Relaxed structures: R-3m Bi2Te3(0001) on R-3m SnSb2Te4(0001)

1 cell of Bi2Te3(0001) on 1 of SnSb2Te4(0001), with [11-20] along [1-210]; the film is strained by −1.4% and −1.4% in the plane and +1.6% along its normal. The learned potential PET-MAD placed the film on the substrate, for up to three pairs of terminations. DFT then relaxed up to 6 Å on each side of the interface, with the rest of the substrate held and the rest of the film rigid, and the same atoms of each slab alone.

The strained slab of R-3m Bi2Te3(0001) alone (6 Bi and 9 Te atoms), relaxed in r2SCAN+rVV10:
15
Lattice="4.3329 0 0 -2.1665 3.7524 0 0 0 43.2" pbc="T T F"
Te -0.034 2.498 7.093
Bi 2.139 1.244 8.829
Te 2.136 3.747 10.9
Bi -0.024 2.492 12.973
Te 2.142 1.241 14.724
Te 2.142 3.743 17.782
Bi -0.024 2.492 19.532
Te 2.142 1.241 21.602
Bi 2.142 3.743 23.671
Te -0.024 2.492 25.421
Te 2.142 1.241 28.479
Bi 2.143 3.743 30.23
Te -0.021 2.496 32.294
Bi 2.149 1.246 34.382
Te 2.15 3.748 36.12
